Relaxed structures from a DFT study of these cases:
- a 2-atom W cluster on bare Si(100), with buckled dimers (p(2×2))
- a single W adatom on bare Si(100), with buckled dimers (p(2×2))
- a 3-atom W cluster on bare Si(100), with buckled dimers (p(2×2))
- a 4-atom W cluster on bare Si(100), with buckled dimers (p(2×2))
- a 5-atom W cluster on bare Si(100), with buckled dimers (p(2×2))
- a 6-atom W cluster on bare Si(100), with buckled dimers (p(2×2))

They can include metastable forms and reference structures, such as a clean host or a free molecule. Learned potentials proposed many of the starting structures, and made any amorphous part.

A slab (H16Si56W, net moment 2 μB), relaxed in r2SCAN+rVV10 with the first 32 atoms held:
73
Lattice="10.8715 0 0 0 10.8715 0 0 0 27.7" pbc="T T F"
H 0.814 0.798 2.007
H 6.227 0.815 2
H 1.92 1.904 2.007
H 7.338 1.927 2
H 3.515 3.532 2.007
H 8.969 3.509 2
H 4.622 4.638 2.007
H 10.08 4.621 2
H 6.25 6.233 2.007
H 0.791 6.251 2
H 7.356 7.34 2.007
H 1.903 7.362 2
H 3.533 8.945 2
H 8.951 8.968 2.007
H 4.644 10.056 2
H 10.057 10.074 2.007
Si 0 0 2.928
Si 5.436 0 2.928
Si 2.718 2.718 2.928
Si 8.154 2.718 2.928
Si 0 5.436 2.928
Si 5.436 5.436 2.928
Si 2.718 8.154 2.928
Si 8.154 8.154 2.928
Si 4.077 1.359 4.287
Si 9.513 1.359 4.287
Si 1.359 4.077 4.287
Si 6.795 4.077 4.287
Si 4.077 6.795 4.287
Si 9.513 6.795 4.287
Si 1.359 9.513 4.287
Si 6.795 9.513 4.287
Si 5.479 2.684 5.641
Si 10.82 2.762 5.634
Si 2.689 5.476 5.641
Si 2.747 10.831 5.635
Si 8.149 0.01 5.656
Si 8.157 5.431 5.658
Si 0.027 8.132 5.658
Si 5.407 8.176 5.656
Si 1.319 1.332 6.843
Si 4.118 4.114 6.868
Si 6.78 6.806 6.953
Si 9.515 9.496 6.952
Si 6.808 1.342 7.093
Si 9.503 4.101 7.096
Si 1.366 6.803 7.11
Si 4.068 9.504 7.106
Si 2.714 2.714 8.036
Si 5.411 5.439 8.28
Si 8.164 8.137 8.293
Si 0.044 10.862 8.251
Si 8.148 2.728 8.489
Si 10.822 5.492 8.518
Si 2.727 8.146 8.541
Si 5.489 10.817 8.504
Si 3.966 1.448 9.504
Si 1.449 3.955 9.516
Si 9.576 1.282 9.724
Si 6.773 4.199 9.747
Si 4.251 6.801 9.8
Si 9.446 6.913 9.837
Si 6.765 9.309 9.842
Si 1.221 9.523 9.783
Si 8.837 10.088 10.548
Si 5.038 3.152 10.929
Si 3.151 5.035 10.918
Si 2.304 0.388 10.951
Si 0.416 2.269 10.977
Si 7.571 6.048 10.959
Si 10.453 8.571 11.229
W 2.736 2.716 11.345
Si 5.844 7.704 11.335

A slab (H16Si56W), relaxed in r2SCAN+rVV10 with the first 32 atoms held:
73
Lattice="10.8715 0 0 0 10.8715 0 0 0 27.7" pbc="T T F"
H 0.814 0.798 2.007
H 6.227 0.815 2
H 1.92 1.904 2.007
H 7.338 1.927 2
H 3.515 3.532 2.007
H 8.969 3.509 2
H 4.622 4.638 2.007
H 10.08 4.621 2
H 6.25 6.233 2.007
H 0.791 6.251 2
H 7.356 7.34 2.007
H 1.903 7.362 2
H 3.533 8.945 2
H 8.951 8.968 2.007
H 4.644 10.056 2
H 10.057 10.074 2.007
Si 0 0 2.928
Si 5.436 0 2.928
Si 2.718 2.718 2.928
Si 8.154 2.718 2.928
Si 0 5.436 2.928
Si 5.436 5.436 2.928
Si 2.718 8.154 2.928
Si 8.154 8.154 2.928
Si 4.077 1.359 4.287
Si 9.513 1.359 4.287
Si 1.359 4.077 4.287
Si 6.795 4.077 4.287
Si 4.077 6.795 4.287
Si 9.513 6.795 4.287
Si 1.359 9.513 4.287
Si 6.795 9.513 4.287
Si 8.122 0.048 5.634
Si 8.185 5.388 5.634
Si 0.062 8.104 5.631
Si 5.374 8.204 5.631
Si 5.474 2.681 5.66
Si 10.834 2.755 5.66
Si 2.71 5.441 5.662
Si 2.726 10.867 5.662
Si 6.751 6.769 6.817
Si 9.556 9.539 6.817
Si 1.339 1.378 6.942
Si 4.097 4.058 6.942
Si 6.8 1.349 7.131
Si 9.508 4.088 7.131
Si 1.361 6.761 7.11
Si 4.075 9.546 7.11
Si 8.153 8.154 7.971
Si 10.821 0.005 8.246
Si 5.487 5.431 8.245
Si 2.718 2.718 8.287
Si 8.154 2.719 8.548
Si 2.718 8.154 8.482
Si 10.866 5.443 8.571
Si 5.442 10.865 8.571
Si 9.323 6.981 9.549
Si 6.984 9.326 9.549
Si 4.175 6.745 9.722
Si 1.262 9.563 9.722
Si 9.641 1.325 9.791
Si 4.092 1.509 9.83
Si 1.344 3.928 9.83
Si 6.667 4.112 9.791
Si 2.018 0.752 10.55
Si 3.418 4.685 10.551
Si 7.715 5.829 11.016
Si 8.593 10.48 11.015
Si 5.845 7.669 11.088
Si 10.463 8.64 11.088
Si 0.403 2.273 11.261
Si 5.034 3.163 11.261
W 8.154 8.154 11.428

A slab (H16Si56W, net moment 2 μB), relaxed in r2SCAN+rVV10 with the first 32 atoms held:
73
Lattice="10.8715 0 0 0 10.8715 0 0 0 27.7" pbc="T T F"
H 0.814 0.798 2.007
H 6.227 0.815 2
H 1.92 1.904 2.007
H 7.338 1.927 2
H 3.515 3.532 2.007
H 8.969 3.509 2
H 4.622 4.638 2.007
H 10.08 4.621 2
H 6.25 6.233 2.007
H 0.791 6.251 2
H 7.356 7.34 2.007
H 1.903 7.362 2
H 3.533 8.945 2
H 8.951 8.968 2.007
H 4.644 10.056 2
H 10.057 10.074 2.007
Si 0 0 2.928
Si 5.436 0 2.928
Si 2.718 2.718 2.928
Si 8.154 2.718 2.928
Si 0 5.436 2.928
Si 5.436 5.436 2.928
Si 2.718 8.154 2.928
Si 8.154 8.154 2.928
Si 4.077 1.359 4.287
Si 9.513 1.359 4.287
Si 1.359 4.077 4.287
Si 6.795 4.077 4.287
Si 4.077 6.795 4.287
Si 9.513 6.795 4.287
Si 1.359 9.513 4.287
Si 6.795 9.513 4.287
Si 5.477 2.685 5.637
Si 10.825 2.759 5.63
Si 2.689 5.475 5.636
Si 2.749 10.83 5.63
Si 8.15 0.01 5.652
Si 8.159 5.429 5.651
Si 0.027 8.132 5.654
Si 5.409 8.174 5.652
Si 1.326 1.333 6.845
Si 4.115 4.114 6.869
Si 6.781 6.8 6.95
Si 9.521 9.502 6.953
Si 6.807 1.343 7.089
Si 9.503 4.098 7.09
Si 1.366 6.803 7.106
Si 4.069 9.504 7.102
Si 2.714 2.716 8.042
Si 5.41 5.437 8.276
Si 8.16 8.142 8.279
Si 0.043 10.87 8.25
Si 8.149 2.727 8.481
Si 10.825 5.485 8.507
Si 2.729 8.143 8.533
Si 5.487 10.82 8.497
Si 3.966 1.447 9.505
Si 1.449 3.959 9.52
Si 9.578 1.287 9.722
Si 6.768 4.195 9.742
Si 4.255 6.8 9.797
Si 9.446 6.917 9.816
Si 6.766 9.307 9.825
Si 1.224 9.527 9.776
Si 8.835 10.092 10.521
Si 5.041 3.152 10.939
Si 3.163 5.035 10.921
Si 7.548 6.067 10.906
Si 2.297 0.388 10.956
Si 0.412 2.269 10.988
Si 10.446 8.577 11.191
W 2.735 2.716 11.325
Si 5.838 7.713 11.328

A slab (H16Si56W, net moment 1 μB), relaxed in PBEsol with the first 32 atoms held:
73
Lattice="10.8715 0 0 0 10.8715 0 0 0 27.7" pbc="T T F"
H 0.814 0.798 2.007
H 6.227 0.815 2
H 1.92 1.904 2.007
H 7.338 1.927 2
H 3.515 3.532 2.007
H 8.969 3.509 2
H 4.622 4.638 2.007
H 10.08 4.621 2
H 6.25 6.233 2.007
H 0.791 6.251 2
H 7.356 7.34 2.007
H 1.903 7.362 2
H 3.533 8.945 2
H 8.951 8.968 2.007
H 4.644 10.056 2
H 10.057 10.074 2.007
Si 0 0 2.928
Si 5.436 0 2.928
Si 2.718 2.718 2.928
Si 8.154 2.718 2.928
Si 0 5.436 2.928
Si 5.436 5.436 2.928
Si 2.718 8.154 2.928
Si 8.154 8.154 2.928
Si 4.077 1.359 4.287
Si 9.513 1.359 4.287
Si 1.359 4.077 4.287
Si 6.795 4.077 4.287
Si 4.077 6.795 4.287
Si 9.513 6.795 4.287
Si 1.359 9.513 4.287
Si 6.795 9.513 4.287
Si 8.149 0.007 5.64
Si 5.474 2.682 5.636
Si 10.835 2.753 5.64
Si 8.158 5.43 5.642
Si 2.688 5.472 5.632
Si 0.029 8.132 5.642
Si 5.408 8.176 5.645
Si 2.747 10.837 5.634
Si 1.336 1.334 6.879
Si 4.099 4.101 6.869
Si 6.781 6.802 6.939
Si 9.525 9.504 6.932
Si 6.808 1.335 7.068
Si 9.498 4.101 7.071
Si 1.371 6.809 7.086
Si 4.064 9.499 7.087
Si 2.721 2.72 8.093
Si 5.404 5.442 8.241
Si 0.029 10.857 8.244
Si 8.155 8.155 8.269
Si 8.152 2.717 8.445
Si 10.807 5.51 8.464
Si 2.717 8.154 8.516
Si 5.5 10.801 8.464
Si 4.026 1.429 9.488
Si 1.413 4.014 9.485
Si 9.568 1.289 9.694
Si 6.734 4.14 9.695
Si 4.243 6.803 9.758
Si 9.528 6.983 9.817
Si 6.789 9.335 9.815
Si 1.188 9.497 9.765
Si 7.441 6.216 10.446
Si 8.877 10.087 10.462
Si 2.218 0.404 10.88
Si 3.215 5.036 10.89
Si 0.365 2.308 10.967
Si 5.069 3.133 10.982
W 2.717 2.719 11.153
Si 5.843 7.708 11.278
Si 10.477 8.589 11.309

A slab (H16Si56W), relaxed in rev-vdW-DF2 with the first 32 atoms held:
73
Lattice="10.8715 0 0 0 10.8715 0 0 0 27.7" pbc="T T F"
H 0.814 0.798 2.007
H 6.227 0.815 2
H 1.92 1.904 2.007
H 7.338 1.927 2
H 3.515 3.532 2.007
H 8.969 3.509 2
H 4.622 4.638 2.007
H 10.08 4.621 2
H 6.25 6.233 2.007
H 0.791 6.251 2
H 7.356 7.34 2.007
H 1.903 7.362 2
H 3.533 8.945 2
H 8.951 8.968 2.007
H 4.644 10.056 2
H 10.057 10.074 2.007
Si 0 0 2.928
Si 5.436 0 2.928
Si 2.718 2.718 2.928
Si 8.154 2.718 2.928
Si 0 5.436 2.928
Si 5.436 5.436 2.928
Si 2.718 8.154 2.928
Si 8.154 8.154 2.928
Si 4.077 1.359 4.287
Si 9.513 1.359 4.287
Si 1.359 4.077 4.287
Si 6.795 4.077 4.287
Si 4.077 6.795 4.287
Si 9.513 6.795 4.287
Si 1.359 9.513 4.287
Si 6.795 9.513 4.287
Si 5.476 2.686 5.648
Si 10.825 2.759 5.64
Si 2.687 5.476 5.646
Si 2.751 10.829 5.641
Si 8.15 0.009 5.662
Si 8.159 5.429 5.66
Si 0.025 8.133 5.666
Si 5.409 8.174 5.664
Si 1.324 1.33 6.862
Si 4.113 4.116 6.889
Si 6.781 6.798 6.97
Si 9.518 9.502 6.977
Si 6.806 1.343 7.104
Si 9.505 4.1 7.106
Si 1.367 6.804 7.124
Si 4.07 9.505 7.121
Si 2.713 2.715 8.07
Si 5.408 5.439 8.306
Si 8.159 8.137 8.311
Si 0.044 10.869 8.28
Si 8.151 2.726 8.501
Si 10.826 5.486 8.535
Si 5.492 10.82 8.524
Si 2.729 8.144 8.56
Si 3.963 1.445 9.542
Si 1.45 3.955 9.559
Si 9.581 1.294 9.756
Si 6.771 4.191 9.77
Si 4.259 6.809 9.836
Si 1.219 9.519 9.812
Si 9.456 6.92 9.86
Si 6.765 9.305 9.865
Si 8.844 10.091 10.566
Si 7.542 6.074 10.937
Si 2.305 0.367 11.021
Si 5.066 3.137 11.014
Si 3.155 5.053 10.983
Si 0.391 2.284 11.068
Si 10.464 8.564 11.278
W 2.738 2.715 11.37
Si 5.825 7.728 11.406

A slab (H16Si56W2, net moment 2 μB), relaxed in r2SCAN+rVV10 with the first 32 atoms held:
74
Lattice="10.8715 0 0 0 10.8715 0 0 0 27.7" pbc="T T F"
H 0.814 0.798 2.007
H 6.227 0.815 2
H 1.92 1.904 2.007
H 7.338 1.927 2
H 3.515 3.532 2.007
H 8.969 3.509 2
H 4.622 4.638 2.007
H 10.08 4.621 2
H 6.25 6.233 2.007
H 0.791 6.251 2
H 7.356 7.34 2.007
H 1.903 7.362 2
H 3.533 8.945 2
H 8.951 8.968 2.007
H 4.644 10.056 2
H 10.057 10.074 2.007
Si 0 0 2.928
Si 5.436 0 2.928
Si 2.718 2.718 2.928
Si 8.154 2.718 2.928
Si 0 5.436 2.928
Si 5.436 5.436 2.928
Si 2.718 8.154 2.928
Si 8.154 8.154 2.928
Si 4.077 1.359 4.287
Si 9.513 1.359 4.287
Si 1.359 4.077 4.287
Si 6.795 4.077 4.287
Si 4.077 6.795 4.287
Si 9.513 6.795 4.287
Si 1.359 9.513 4.287
Si 6.795 9.513 4.287
Si 5.465 2.685 5.649
Si 10.853 2.72 5.613
Si 8.15 5.424 5.614
Si 8.125 0.02 5.656
Si 2.698 5.468 5.653
Si 0.033 8.129 5.659
Si 5.412 8.194 5.653
Si 2.751 10.853 5.656
Si 1.364 1.373 6.921
Si 4.096 4.093 6.911
Si 6.806 6.813 6.921
Si 9.543 9.538 6.929
Si 9.428 3.997 6.975
Si 6.758 1.322 7.117
Si 1.41 6.836 7.133
Si 4.102 9.541 7.121
Si 2.766 2.71 8.221
Si 5.445 5.459 8.228
Si 8.162 8.19 8.234
Si 0.036 0.011 8.256
Si 10.788 5.357 8.292
Si 8.117 2.672 8.492
Si 5.414 0.021 8.615
Si 2.762 8.236 8.573
Si 1.516 4.106 9.634
Si 9.558 6.923 9.631
Si 9.649 1.318 9.742
Si 6.726 4.184 9.719
Si 4.261 6.78 9.762
Si 6.957 9.439 9.83
Si 1.395 9.781 9.81
Si 3.888 1.467 9.862
W 10.18 4.699 10.722
Si 4.793 3.401 10.863
Si 6.193 7.511 10.948
Si 8.875 10.267 10.916
W 0.919 6.35 11.034
Si 0.412 2.438 11.052
Si 3.161 5.171 11.099
Si 7.892 5.757 11.06
Si 10.632 8.597 11.063
Si 2.154 0.661 11.301

A slab (H16Si56W2, net moment 2 μB), relaxed in r2SCAN+rVV10 with the first 32 atoms held:
74
Lattice="10.8715 0 0 0 10.8715 0 0 0 27.7" pbc="T T F"
H 0.814 0.798 2.007
H 6.227 0.815 2
H 1.92 1.904 2.007
H 7.338 1.927 2
H 3.515 3.532 2.007
H 8.969 3.509 2
H 4.622 4.638 2.007
H 10.08 4.621 2
H 6.25 6.233 2.007
H 0.791 6.251 2
H 7.356 7.34 2.007
H 1.903 7.362 2
H 3.533 8.945 2
H 8.951 8.968 2.007
H 4.644 10.056 2
H 10.057 10.074 2.007
Si 0 0 2.928
Si 5.436 0 2.928
Si 2.718 2.718 2.928
Si 8.154 2.718 2.928
Si 0 5.436 2.928
Si 5.436 5.436 2.928
Si 2.718 8.154 2.928
Si 8.154 8.154 2.928
Si 4.077 1.359 4.287
Si 9.513 1.359 4.287
Si 1.359 4.077 4.287
Si 6.795 4.077 4.287
Si 4.077 6.795 4.287
Si 9.513 6.795 4.287
Si 1.359 9.513 4.287
Si 6.795 9.513 4.287
Si 2.72 0.011 5.649
Si 8.131 0.024 5.638
Si 5.483 2.671 5.642
Si 2.724 5.43 5.636
Si 8.143 5.434 5.649
Si 0.027 8.127 5.63
Si 10.848 2.73 5.651
Si 5.424 8.178 5.651
Si 4.107 4.047 6.906
Si 9.517 9.509 6.883
Si 1.354 1.378 6.971
Si 1.375 6.779 7.035
Si 6.776 6.8 6.971
Si 6.81 1.344 7.111
Si 9.416 4.011 7.058
Si 4.143 9.609 7.058
Si 8.162 8.201 8.235
Si 10.824 10.864 8.235
Si 2.732 2.757 8.269
Si 5.397 5.422 8.269
Si 10.805 5.339 8.388
Si 2.815 8.221 8.388
Si 5.468 0.036 8.57
Si 8.118 2.686 8.57
Si 9.482 6.915 9.727
Si 1.239 9.544 9.727
Si 9.627 1.275 9.794
Si 4.099 1.575 9.82
Si 1.422 4.006 9.76
Si 6.579 4.055 9.82
Si 4.148 6.732 9.76
Si 6.879 9.398 9.794
W 1.37 6.784 9.945
Si 2.051 0.742 10.511
Si 7.412 6.103 10.511
Si 8.778 10.248 10.93
Si 0.448 2.3 11.125
Si 5.854 7.706 11.125
Si 3.048 5.106 11.243
Si 4.855 3.3 11.309
Si 10.523 8.502 11.277
W 1.363 6.791 12.207

A slab (H16Si56W2), relaxed in r2SCAN+rVV10 with the first 32 atoms held:
74
Lattice="10.8715 0 0 0 10.8715 0 0 0 27.7" pbc="T T F"
H 0.814 0.798 2.007
H 6.227 0.815 2
H 1.92 1.904 2.007
H 7.338 1.927 2
H 3.515 3.532 2.007
H 8.969 3.509 2
H 4.622 4.638 2.007
H 10.08 4.621 2
H 6.25 6.233 2.007
H 0.791 6.251 2
H 7.356 7.34 2.007
H 1.903 7.362 2
H 3.533 8.945 2
H 8.951 8.968 2.007
H 4.644 10.056 2
H 10.057 10.074 2.007
Si 0 0 2.928
Si 5.436 0 2.928
Si 2.718 2.718 2.928
Si 8.154 2.718 2.928
Si 0 5.436 2.928
Si 5.436 5.436 2.928
Si 2.718 8.154 2.928
Si 8.154 8.154 2.928
Si 4.077 1.359 4.287
Si 9.513 1.359 4.287
Si 1.359 4.077 4.287
Si 6.795 4.077 4.287
Si 4.077 6.795 4.287
Si 9.513 6.795 4.287
Si 1.359 9.513 4.287
Si 6.795 9.513 4.287
Si 2.703 0.015 5.646
Si 5.458 2.717 5.643
Si 10.869 2.721 5.648
Si 2.726 5.443 5.646
Si 8.186 5.404 5.642
Si 0.001 8.132 5.644
Si 5.404 8.186 5.638
Si 8.147 10.864 5.646
Si 6.796 6.794 6.894
Si 1.348 1.37 7.012
Si 6.809 1.364 7.033
Si 4.102 4.087 6.976
Si 1.355 6.781 7.033
Si 4.041 9.549 7.037
Si 9.503 9.488 6.976
Si 9.538 4.051 7.067
Si 2.738 2.765 8.317
Si 5.491 5.483 8.252
Si 8.107 8.098 8.252
Si 10.824 10.852 8.317
Si 5.349 0.103 8.399
Si 8.241 2.621 8.445
Si 0.097 5.348 8.445
Si 2.615 8.241 8.399
Si 6.763 3.96 9.623
Si 3.953 6.773 9.571
Si 9.63 6.827 9.623
Si 6.817 9.637 9.571
Si 4.089 1.541 9.818
Si 1.177 9.501 9.818
Si 9.577 1.228 9.857
Si 1.491 4.013 9.857
Si 2.018 0.7 10.565
W 5.739 5.781 10.863
W 7.81 7.851 10.864
Si 0.444 2.275 11.126
Si 3.273 5.056 11.085
Si 8.191 5.399 11.114
Si 5.362 8.228 11.079
Si 8.535 10.317 11.085
Si 5.046 3.275 11.155
Si 10.315 8.543 11.155

A slab (H16Si56W2, net moment 2 μB), relaxed in PBEsol with the first 32 atoms held:
74
Lattice="10.8715 0 0 0 10.8715 0 0 0 27.7" pbc="T T F"
H 0.814 0.798 2.007
H 6.227 0.815 2
H 1.92 1.904 2.007
H 7.338 1.927 2
H 3.515 3.532 2.007
H 8.969 3.509 2
H 4.622 4.638 2.007
H 10.08 4.621 2
H 6.25 6.233 2.007
H 0.791 6.251 2
H 7.356 7.34 2.007
H 1.903 7.362 2
H 3.533 8.945 2
H 8.951 8.968 2.007
H 4.644 10.056 2
H 10.057 10.074 2.007
Si 0 0 2.928
Si 5.436 0 2.928
Si 2.718 2.718 2.928
Si 8.154 2.718 2.928
Si 0 5.436 2.928
Si 5.436 5.436 2.928
Si 2.718 8.154 2.928
Si 8.154 8.154 2.928
Si 4.077 1.359 4.287
Si 9.513 1.359 4.287
Si 1.359 4.077 4.287
Si 6.795 4.077 4.287
Si 4.077 6.795 4.287
Si 9.513 6.795 4.287
Si 1.359 9.513 4.287
Si 6.795 9.513 4.287
Si 5.47 2.68 5.644
Si 10.852 2.724 5.61
Si 8.152 5.427 5.612
Si 2.694 5.468 5.648
Si 5.405 8.198 5.647
Si 8.122 0.024 5.654
Si 0.031 8.127 5.657
Si 2.755 10.847 5.652
Si 1.359 1.364 6.906
Si 4.096 4.086 6.895
Si 6.801 6.816 6.907
Si 9.535 9.537 6.922
Si 9.431 4.003 6.972
Si 6.761 1.325 7.117
Si 1.405 6.834 7.127
Si 4.099 9.536 7.122
Si 0.03 0.008 8.245
Si 2.774 2.695 8.201
Si 5.44 5.456 8.207
Si 8.139 8.199 8.227
Si 10.795 5.367 8.301
Si 8.127 2.681 8.487
Si 5.413 0.02 8.608
Si 2.749 8.226 8.569
Si 1.546 4.103 9.607
Si 9.516 6.92 9.616
Si 9.665 1.341 9.731
Si 6.74 4.198 9.702
Si 4.258 6.773 9.739
Si 3.864 1.429 9.849
Si 6.959 9.466 9.833
Si 1.39 9.777 9.795
Si 4.729 3.442 10.711
W 10.169 4.677 10.679
W 0.915 6.348 10.872
Si 6.224 7.488 10.877
Si 8.907 10.265 10.878
Si 0.439 2.448 11.038
Si 10.619 8.581 11.027
Si 3.153 5.178 11.1
Si 7.899 5.761 11.066
Si 2.135 0.646 11.302

A slab (H16Si56W2, net moment 2 μB), relaxed in rev-vdW-DF2 with the first 32 atoms held:
74
Lattice="10.8715 0 0 0 10.8715 0 0 0 27.7" pbc="T T F"
H 0.814 0.798 2.007
H 6.227 0.815 2
H 1.92 1.904 2.007
H 7.338 1.927 2
H 3.515 3.532 2.007
H 8.969 3.509 2
H 4.622 4.638 2.007
H 10.08 4.621 2
H 6.25 6.233 2.007
H 0.791 6.251 2
H 7.356 7.34 2.007
H 1.903 7.362 2
H 3.533 8.945 2
H 8.951 8.968 2.007
H 4.644 10.056 2
H 10.057 10.074 2.007
Si 0 0 2.928
Si 5.436 0 2.928
Si 2.718 2.718 2.928
Si 8.154 2.718 2.928
Si 0 5.436 2.928
Si 5.436 5.436 2.928
Si 2.718 8.154 2.928
Si 8.154 8.154 2.928
Si 4.077 1.359 4.287
Si 9.513 1.359 4.287
Si 1.359 4.077 4.287
Si 6.795 4.077 4.287
Si 4.077 6.795 4.287
Si 9.513 6.795 4.287
Si 1.359 9.513 4.287
Si 6.795 9.513 4.287
Si 10.855 2.721 5.624
Si 8.151 5.426 5.626
Si 8.125 0.021 5.665
Si 5.467 2.684 5.657
Si 2.696 5.467 5.663
Si 0.031 8.127 5.672
Si 5.41 8.194 5.663
Si 2.753 10.85 5.664
Si 1.365 1.369 6.937
Si 4.096 4.09 6.928
Si 6.805 6.814 6.94
Si 9.541 9.541 6.949
Si 9.431 3.999 6.993
Si 6.762 1.324 7.132
Si 4.096 9.533 7.14
Si 1.409 6.834 7.152
Si 2.773 2.702 8.249
Si 0.041 0.006 8.284
Si 10.793 5.354 8.33
Si 5.447 5.455 8.253
Si 8.158 8.193 8.268
Si 8.125 2.675 8.514
Si 5.414 0.02 8.631
Si 2.754 8.226 8.605
Si 1.536 4.11 9.669
Si 6.739 4.184 9.75
Si 9.561 6.929 9.672
Si 9.662 1.335 9.771
Si 4.261 6.778 9.795
Si 1.404 9.782 9.848
Si 3.892 1.45 9.898
Si 6.952 9.457 9.871
W 10.185 4.695 10.774
Si 4.811 3.386 10.906
Si 6.186 7.523 10.999
Si 8.873 10.29 10.962
Si 0.432 2.432 11.104
Si 7.894 5.757 11.112
W 0.931 6.355 11.072
Si 10.633 8.604 11.112
Si 3.174 5.167 11.16
Si 2.181 0.632 11.381

A slab (H16Si56W2, net moment 2 μB), relaxed in PBEsol with the first 32 atoms held:
74
Lattice="10.8715 0 0 0 10.8715 0 0 0 27.7" pbc="T T F"
H 0.814 0.798 2.007
H 6.227 0.815 2
H 1.92 1.904 2.007
H 7.338 1.927 2
H 3.515 3.532 2.007
H 8.969 3.509 2
H 4.622 4.638 2.007
H 10.08 4.621 2
H 6.25 6.233 2.007
H 0.791 6.251 2
H 7.356 7.34 2.007
H 1.903 7.362 2
H 3.533 8.945 2
H 8.951 8.968 2.007
H 4.644 10.056 2
H 10.057 10.074 2.007
Si 0 0 2.928
Si 5.436 0 2.928
Si 2.718 2.718 2.928
Si 8.154 2.718 2.928
Si 0 5.436 2.928
Si 5.436 5.436 2.928
Si 2.718 8.154 2.928
Si 8.154 8.154 2.928
Si 4.077 1.359 4.287
Si 9.513 1.359 4.287
Si 1.359 4.077 4.287
Si 6.795 4.077 4.287
Si 4.077 6.795 4.287
Si 9.513 6.795 4.287
Si 1.359 9.513 4.287
Si 6.795 9.513 4.287
Si 2.717 0.014 5.647
Si 8.132 0.022 5.631
Si 5.488 2.666 5.637
Si 2.726 5.428 5.629
Si 8.14 5.437 5.647
Si 0.029 8.125 5.626
Si 10.849 2.728 5.65
Si 5.426 8.177 5.65
Si 4.109 4.045 6.894
Si 9.517 9.508 6.875
Si 1.354 1.378 6.977
Si 9.405 4.004 7.047
Si 1.378 6.776 7.023
Si 6.776 6.8 6.976
Si 4.15 9.62 7.047
Si 6.815 1.339 7.099
Si 8.172 8.201 8.234
Si 10.825 10.854 8.234
Si 2.735 2.762 8.263
Si 5.393 5.419 8.263
Si 10.808 5.331 8.357
Si 2.823 8.217 8.357
Si 5.474 0.042 8.559
Si 8.112 2.68 8.559
Si 1.414 4.011 9.745
Si 4.144 6.74 9.745
Si 9.508 6.913 9.716
Si 1.241 9.517 9.716
Si 9.635 1.289 9.778
Si 4.119 1.589 9.803
Si 6.564 4.035 9.803
Si 6.865 9.39 9.778
W 1.375 6.779 9.914
Si 2.05 0.75 10.423
Si 7.404 6.104 10.422
Si 8.819 10.207 10.839
Si 0.459 2.3 11.121
Si 5.854 7.695 11.121
Si 3.044 5.11 11.228
Si 4.836 3.318 11.309
Si 10.538 8.488 11.286
W 1.37 6.784 12.163

A slab (H16Si56W2, net moment 2 μB), relaxed in rev-vdW-DF2 with the first 32 atoms held:
74
Lattice="10.8715 0 0 0 10.8715 0 0 0 27.7" pbc="T T F"
H 0.814 0.798 2.007
H 6.227 0.815 2
H 1.92 1.904 2.007
H 7.338 1.927 2
H 3.515 3.532 2.007
H 8.969 3.509 2
H 4.622 4.638 2.007
H 10.08 4.621 2
H 6.25 6.233 2.007
H 0.791 6.251 2
H 7.356 7.34 2.007
H 1.903 7.362 2
H 3.533 8.945 2
H 8.951 8.968 2.007
H 4.644 10.056 2
H 10.057 10.074 2.007
Si 0 0 2.928
Si 5.436 0 2.928
Si 2.718 2.718 2.928
Si 8.154 2.718 2.928
Si 0 5.436 2.928
Si 5.436 5.436 2.928
Si 2.718 8.154 2.928
Si 8.154 8.154 2.928
Si 4.077 1.359 4.287
Si 9.513 1.359 4.287
Si 1.359 4.077 4.287
Si 6.795 4.077 4.287
Si 4.077 6.795 4.287
Si 9.513 6.795 4.287
Si 1.359 9.513 4.287
Si 6.795 9.513 4.287
Si 8.132 0.023 5.647
Si 2.724 5.43 5.644
Si 0.027 8.127 5.639
Si 2.718 0.013 5.66
Si 5.484 2.67 5.652
Si 10.851 2.727 5.663
Si 8.141 5.436 5.66
Si 5.427 8.175 5.663
Si 4.107 4.047 6.924
Si 9.517 9.509 6.902
Si 1.355 1.377 7.001
Si 6.778 6.799 7.001
Si 6.812 1.343 7.126
Si 9.415 4.01 7.07
Si 1.376 6.778 7.052
Si 4.144 9.611 7.07
Si 2.731 2.765 8.303
Si 5.389 5.423 8.303
Si 8.17 8.203 8.272
Si 10.823 10.855 8.272
Si 10.809 5.341 8.405
Si 2.813 8.216 8.405
Si 5.467 0.034 8.59
Si 8.12 2.687 8.59
Si 9.626 1.283 9.828
Si 1.413 4.01 9.806
Si 4.144 6.741 9.806
Si 9.498 6.915 9.774
Si 6.871 9.399 9.828
Si 1.239 9.528 9.774
Si 4.108 1.575 9.854
Si 6.579 4.046 9.854
W 1.374 6.78 10.022
Si 2.047 0.744 10.547
Si 7.411 6.107 10.547
Si 8.764 10.262 10.989
Si 0.432 2.315 11.207
Si 5.84 7.722 11.207
Si 3.055 5.099 11.318
Si 4.881 3.274 11.39
Si 10.523 8.503 11.366
W 1.368 6.786 12.27
